Relaxed crystal structures

Cd2GeO4 (Pnma), relaxed in HSEsol:
{"group": "Pnma", "cell": {"a": 11.095, "b": 6.528, "c": 5.172}, "sites": [["Cd", "4a", 0, 0, 0], ["Cd", "4c", 0.22, 0.25, 0.4894], ["Ge", "4c", 0.4021, 0.25, 0.9336], ["O", "4c", 0.0474, 0.25, 0.7106], ["O", "4c", 0.4039, 0.25, 0.268], ["O", "8d", 0.1646, 0.5384, 0.2801]]}
